Relaxed crystal structures

As2Se5 (Fdd2), relaxed in r2SCAN+rVV10:
{"group": "Fdd2", "cell": {"a": 11.791, "b": 21.686, "c": 6.703}, "sites": [["As", "16b", 0.1293, 0.1135, 0], ["Se", "8a", 0, 0, 0.2806], ["Se", "16b", 0.0682, 0.1075, 0.6579], ["Se", "16b", 0.0903, 0.2555, 0.3228]]}

As2S5 (Fdd2), relaxed in r2SCAN+rVV10:
{"group": "Fdd2", "cell": {"a": 11.568, "b": 22.122, "c": 5.896}, "sites": [["As", "16b", 0.1321, 0.1123, 0], ["S", "8a", 0, 0, 0.2432], ["S", "16b", 0.0659, 0.1209, 0.6401], ["S", "16b", 0.1063, 0.2597, 0.2915]]}

P2Se5 (Fdd2), relaxed in r2SCAN+rVV10:
{"group": "Fdd2", "cell": {"a": 11.421, "b": 22.304, "c": 6.417}, "sites": [["P", "16b", 0.1344, 0.1095, 0], ["Se", "8a", 0, 0, 0.2771], ["Se", "16b", 0.0694, 0.1109, 0.661], ["Se", "16b", 0.0877, 0.2589, 0.3066]]}

Sb2Se5 (Fdd2), relaxed in r2SCAN+rVV10:
{"group": "Fdd2", "cell": {"a": 12.371, "b": 15.133, "c": 8.788}, "sites": [["Sb", "16b", 0.1223, 0.1404, 0], ["Se", "8a", 0, 0, 0.2808], ["Se", "16b", 0.0819, 0.1065, 0.7091], ["Se", "16b", 0.109, 0.2255, 0.3536]]}

As2Te5 (Fdd2), relaxed in r2SCAN+rVV10:
{"group": "Fdd2", "cell": {"a": 12.56, "b": 20.619, "c": 7.854}, "sites": [["As", "16b", 0.1239, 0.1161, 0], ["Te", "8a", 0, 0, 0.3155], ["Te", "16b", 0.0686, 0.0966, 0.6802], ["Te", "16b", 0.0802, 0.2466, 0.3455]]}

As (I-43m), relaxed in r2SCAN+rVV10:
{"group": "I-43m", "cell": {"a": 6.322}, "sites": [["As", "8c", 0.1362, 0.1362, 0.1362]]}

Sb (I-43m), relaxed in r2SCAN+rVV10:
{"group": "I-43m", "cell": {"a": 6.898}, "sites": [["Sb", "8c", 0.1459, 0.1459, 0.1459]]}
